Relaxed structures: Fm-3m RbI(100) on Fd-3m MgIn2S4(100)

2 cells of RbI(100) on 1 of MgIn2S4(100), with [010] along [011]; the film is strained by +4.0% and +4.0% in the plane and −0.7% along its normal. The learned potential PET-MAD placed the film on the substrate, for up to three pairs of terminations. DFT then relaxed up to 6 Å on each side of the interface, with the rest of the substrate held and the rest of the film rigid, and the same atoms of each slab alone.

The interface (10 I, 14 In, 7 Mg, 10 Rb and 28 S atoms), relaxed in r2SCAN+rVV10:
69
Lattice="7.6116 0 0 0 7.6116 0 0 0 50.4" pbc="T T F"
S 5.643 0.516 6.862
S 2.024 3.241 7.31
In 3.841 1.773 7.634
Mg 6.57 0.063 9
In 1.961 3.844 9.751
S 3.935 5.583 9.752
S 7.596 5.63 10.007
S 7.507 2.088 10.114
S 3.897 1.944 10.169
In 5.653 3.881 10.366
Mg 3.842 7.392 11.408
S 1.859 3.844 12.496
In 0.074 1.936 12.698
In 0.106 5.737 12.691
S 1.84 0.024 12.778
S 5.902 3.853 12.842
S 5.882 7.595 12.773
Mg 3.806 3.806 14.049
S 0 1.8 15.321
S 0 5.811 15.321
In 1.903 0 15.394
In 5.709 0 15.394
S 3.806 1.8 15.467
S 3.806 5.811 15.467
Mg 0 3.806 16.74
S 2.006 0 18.013
S 5.606 0 18.013
In 3.806 1.903 18.085
In 3.806 5.709 18.085
S 2.006 3.806 18.158
S 5.606 3.806 18.158
Mg 0 0 19.431
S 3.815 2.053 20.718
S 7.593 2.086 20.653
S 3.795 5.626 20.699
In 1.888 3.868 20.802
In 5.696 3.882 20.8
S 7.592 5.671 20.978
Mg 3.939 0.001 22.075
In 7.577 1.874 23.144
S 1.755 3.741 23.397
S 5.802 3.797 23.448
S 1.871 0.129 23.462
S 5.791 0.185 23.67
In 7.559 5.817 23.667
Mg 3.789 2.593 24.308
S 0.313 5.899 26.144
In 1.93 0.022 26.166
S 3.451 1.786 26.516
Rb 5.615 0.015 28.763
Rb 1.826 3.732 28.857
I 5.677 3.85 28.936
I 1.764 7.443 29.224
I 5.634 0.013 32.529
Rb 5.644 3.817 32.535
I 1.839 3.789 32.565
Rb 1.833 7.606 32.717
I 1.827 0.002 36.226
Rb 5.633 0.002 36.226
Rb 1.827 3.808 36.226
I 5.633 3.808 36.226
Rb 1.838 0.011 39.872
I 5.626 0.002 39.866
I 1.82 3.808 39.866
Rb 5.644 3.817 39.872
I 1.827 0.003 43.524
Rb 5.634 0.004 43.482
Rb 1.829 3.809 43.482
I 5.632 3.808 43.524

The strained slab of Fm-3m RbI(100) alone (10 I and 10 Rb atoms), relaxed in r2SCAN+rVV10:
20
Lattice="7.6116 0 0 0 7.6116 0 0 0 28" pbc="T T F"
I 1.815 0.023 6.686
Rb 5.624 0.013 6.745
Rb 1.803 3.822 6.747
I 5.615 3.831 6.695
Rb 1.826 0.006 10.352
I 5.623 0.004 10.367
I 1.819 3.817 10.368
Rb 5.628 3.812 10.356
I 1.817 0.006 14.017
Rb 5.623 0.006 14.017
Rb 1.817 3.812 14.017
I 5.623 3.812 14.017
Rb 1.829 0.015 17.663
I 5.616 0.006 17.657
I 1.81 3.811 17.657
Rb 5.634 3.821 17.663
I 1.817 0.006 21.314
Rb 5.625 0.008 21.273
Rb 1.819 3.813 21.273
I 5.623 3.812 21.314
